Relaxed structures: Sb4SiSe8

In Sb4SiSe8, a fraction x of the Se atoms was replaced by S. Every composition used one cell of 13 atoms with 8 of these sites, and the atoms and the lattice relaxed.

Sb4SiSe8 (F-43m), relaxed in HSE06 (VASP):
{"group": "F-43m", "cell": {"a": 11.495}, "sites": [["Sb", "16e", 0.1179, 0.1179, 0.3821], ["Se", "16e", 0.1146, 0.1146, 0.1146], ["Se", "16e", 0.1183, 0.1183, 0.6183], ["Si", "4a", 0, 0, 0]]}

Sb4SiSe8 (F-43m), relaxed in PBEsol+D3 (GPAW):
{"group": "F-43m", "cell": {"a": 11.27}, "sites": [["Sb", "16e", 0.1185, 0.1185, 0.3815], ["Se", "16e", 0.1169, 0.1169, 0.1169], ["Se", "16e", 0.1233, 0.1233, 0.6233], ["Si", "4a", 0, 0, 0]]}

Sb4SiSe8 (F-43m), relaxed in MS2 (VASP):
{"group": "F-43m", "cell": {"a": 11.462}, "sites": [["Sb", "16e", 0.1185, 0.1185, 0.3815], ["Se", "16e", 0.1149, 0.1149, 0.1149], ["Se", "16e", 0.1194, 0.1194, 0.6194], ["Si", "4a", 0, 0, 0]]}

Sb4SiSe8 (F-43m), relaxed in WC (SIESTA):
{"group": "F-43m", "cell": {"a": 11.428}, "sites": [["Sb", "16e", 0.1192, 0.1192, 0.3808], ["Se", "16e", 0.1165, 0.1165, 0.1165], ["Se", "16e", 0.123, 0.123, 0.623], ["Si", "4a", 0, 0, 0]]}

Sb4SiSe7S (R3m), relaxed in PBEsol (VASP):
{"group": "R3m", "cell": {"a": 7.983, "c": 19.647}, "sites": [["S", "3a", 0, 0, 0.1147], ["Sb", "3a", 0, 0, 0.3797], ["Sb", "9b", 0.1733, 0.3467, 0.2047], ["Se", "3a", 0, 0, 0.6192], ["Se", "9b", 0.0055, 0.5028, 0.1257], ["Se", "9b", 0.025, 0.5125, 0.6295], ["Si", "3a", 0, 0, 0.0067]]}

Sb4SiSe7S (R3m), relaxed in r2SCAN (VASP):
{"group": "R3m", "cell": {"a": 8.064, "c": 19.89}, "sites": [["S", "3a", 0, 0, 0.1126], ["Sb", "3a", 0, 0, 0.3798], ["Sb", "9b", 0.174, 0.3479, 0.2045], ["Se", "3a", 0, 0, 0.6171], ["Se", "9b", 0.011, 0.5055, 0.1265], ["Se", "9b", 0.0284, 0.5142, 0.6303], ["Si", "3a", 0, 0, 0.0065]]}

Sb4SiSe7S (R3m), relaxed in PBEsol+D3 (GPAW):
{"group": "R3m", "cell": {"a": 7.882, "c": 19.499}, "sites": [["S", "3a", 0, 0, 0.1154], ["Sb", "3a", 0, 0, 0.3802], ["Sb", "9b", 0.1731, 0.3463, 0.2045], ["Se", "3a", 0, 0, 0.6207], ["Se", "9b", 0.0227, 0.5113, 0.6293], ["Se", "9b", 0.167, 0.3341, 0.4585], ["Si", "3a", 0, 0, 0.0067]]}

Sb4SiSe7S (R3m), relaxed in MS2 (VASP):
{"group": "R3m", "cell": {"a": 8.031, "c": 19.768}, "sites": [["S", "3a", 0, 0, 0.1132], ["Sb", "3a", 0, 0, 0.3796], ["Sb", "9b", 0.1737, 0.3474, 0.2046], ["Se", "3a", 0, 0, 0.6173], ["Se", "9b", 0.0107, 0.5054, 0.1264], ["Se", "9b", 0.0279, 0.5139, 0.6301], ["Si", "3a", 0, 0, 0.0065]]}

Sb4SiSe4S4 (Imm2), relaxed in PBEsol (VASP):
{"group": "Imm2", "cell": {"a": 7.841, "b": 7.955, "c": 11.176}, "sites": [["S", "4d", 0, 0.2256, 0.1201], ["S", "4d", 0, 0.2261, 0.6127], ["Sb", "4c", 0.2369, 0, 0.616], ["Sb", "4d", 0, 0.2384, 0.3775], ["Se", "4c", 0.2304, 0, 0.8904], ["Se", "4c", 0.2474, 0.5, 0.8743], ["Si", "2a", 0, 0, 0.0177]]}

Sb4SiSe4S4 (Imm2), relaxed in r2SCAN (VASP):
{"group": "Imm2", "cell": {"a": 7.93, "b": 8.058, "c": 11.251}, "sites": [["S", "4d", 0, 0.2219, 0.8808], ["S", "4d", 0, 0.2219, 0.3883], ["Sb", "4c", 0.2342, 0, 0.3841], ["Sb", "4d", 0, 0.2377, 0.6237], ["Se", "4c", 0.2288, 0, 0.1072], ["Se", "4c", 0.2476, 0, 0.6247], ["Si", "2a", 0, 0, 0.9823]]}

Sb4SiSe4S4 (Imm2), relaxed in PBEsol+D3 (GPAW):
{"group": "Imm2", "cell": {"a": 7.739, "b": 7.894, "c": 11.047}, "sites": [["S", "4d", 0, 0.2274, 0.1204], ["S", "4d", 0, 0.2287, 0.6153], ["Sb", "4c", 0.2383, 0, 0.6163], ["Sb", "4d", 0, 0.2372, 0.3778], ["Se", "4c", 0.2322, 0, 0.8893], ["Se", "4c", 0.2426, 0.5, 0.8722], ["Si", "2a", 0, 0, 0.0174]]}

Sb4SiSe4S4 (Imm2), relaxed in MS2 (VASP):
{"group": "Imm2", "cell": {"a": 7.92, "b": 7.991, "c": 11.218}, "sites": [["S", "4d", 0, 0.2233, 0.1191], ["S", "4d", 0, 0.2234, 0.6118], ["Sb", "4c", 0.2346, 0, 0.6159], ["Sb", "4d", 0, 0.2388, 0.3767], ["Se", "4c", 0.2282, 0, 0.8922], ["Se", "4c", 0.247, 0, 0.3755], ["Si", "2a", 0, 0, 0.0175]]}

Sb4SiSe4S4 (Imm2), relaxed in WC (SIESTA):
{"group": "Imm2", "cell": {"a": 7.849, "b": 7.969, "c": 11.219}, "sites": [["S", "4d", 0, 0.2277, 0.1199], ["S", "4d", 0, 0.2297, 0.6144], ["Sb", "4c", 0.2395, 0, 0.6169], ["Sb", "4d", 0, 0.2394, 0.3774], ["Se", "4c", 0.23, 0, 0.8891], ["Se", "4c", 0.2428, 0.5, 0.8732], ["Si", "2a", 0, 0, 0.018]]}

Sb4SiSe2S6 (R3m), relaxed in PBEsol (VASP):
{"group": "R3m", "cell": {"a": 7.84, "c": 19.036}, "sites": [["S", "9b", 0.1794, 0.3588, 0.2049], ["S", "9b", 0.183, 0.366, 0.7082], ["Sb", "3a", 0, 0, 0.6166], ["Sb", "9b", 0.0144, 0.5072, 0.1252], ["Se", "3a", 0, 0, 0.3714], ["Se", "3a", 0, 0, 0.8881], ["Si", "3a", 0, 0, 0.0091]]}

Sb4SiSe2S6 (R3m), relaxed in r2SCAN (VASP):
{"group": "R3m", "cell": {"a": 7.921, "c": 19.21}, "sites": [["S", "9b", 0.1817, 0.3633, 0.2041], ["S", "9b", 0.1852, 0.3703, 0.7083], ["Sb", "3a", 0, 0, 0.6153], ["Sb", "9b", 0.0147, 0.5074, 0.1252], ["Se", "3a", 0, 0, 0.3733], ["Se", "3a", 0, 0, 0.8895], ["Si", "3a", 0, 0, 0.0093]]}

Sb4SiSe2S6 (R3m), relaxed in PBEsol+D3 (GPAW):
{"group": "R3m", "cell": {"a": 7.778, "c": 18.747}, "sites": [["S", "9b", 0.1775, 0.355, 0.2059], ["S", "9b", 0.1821, 0.3642, 0.7083], ["Sb", "3a", 0, 0, 0.6178], ["Sb", "9b", 0.0155, 0.5078, 0.125], ["Se", "3a", 0, 0, 0.3687], ["Se", "3a", 0, 0, 0.8867], ["Si", "3a", 0, 0, 0.0089]]}

Sb4SiSe2S6 (R3m), relaxed in MS2 (VASP):
{"group": "R3m", "cell": {"a": 7.875, "c": 19.219}, "sites": [["S", "9b", 0.1811, 0.3623, 0.2041], ["S", "9b", 0.1847, 0.3693, 0.708], ["Sb", "3a", 0, 0, 0.6155], ["Sb", "9b", 0.014, 0.507, 0.1254], ["Se", "3a", 0, 0, 0.374], ["Se", "3a", 0, 0, 0.8895], ["Si", "3a", 0, 0, 0.0089]]}

Sb4SiS8 (F-43m), relaxed in PBEsol (VASP):
{"group": "F-43m", "cell": {"a": 10.936}, "sites": [["S", "16e", 0.1128, 0.1128, 0.1128], ["S", "16e", 0.1178, 0.1178, 0.6178], ["Sb", "16e", 0.1196, 0.1196, 0.3804], ["Si", "4a", 0, 0, 0]]}

Sb4SiS8 (F-43m), relaxed in r2SCAN (VASP):
{"group": "F-43m", "cell": {"a": 11.036}, "sites": [["S", "16e", 0.1115, 0.1115, 0.1115], ["S", "16e", 0.1161, 0.1161, 0.6161], ["Sb", "16e", 0.1192, 0.1192, 0.3808], ["Si", "4a", 0, 0, 0]]}

Sb4SiS8 (F-43m), relaxed in PBEsol+D3 (GPAW):
{"group": "F-43m", "cell": {"a": 10.828}, "sites": [["S", "16e", 0.1136, 0.1136, 0.1136], ["S", "16e", 0.1196, 0.1196, 0.6196], ["Sb", "16e", 0.1197, 0.1197, 0.3803], ["Si", "4a", 0, 0, 0]]}

Sb4SiS8 (F-43m), relaxed in MS2 (VASP):
{"group": "F-43m", "cell": {"a": 11.0}, "sites": [["S", "16e", 0.1116, 0.1116, 0.1116], ["S", "16e", 0.1162, 0.1162, 0.6162], ["Sb", "16e", 0.1194, 0.1194, 0.3806], ["Si", "4a", 0, 0, 0]]}
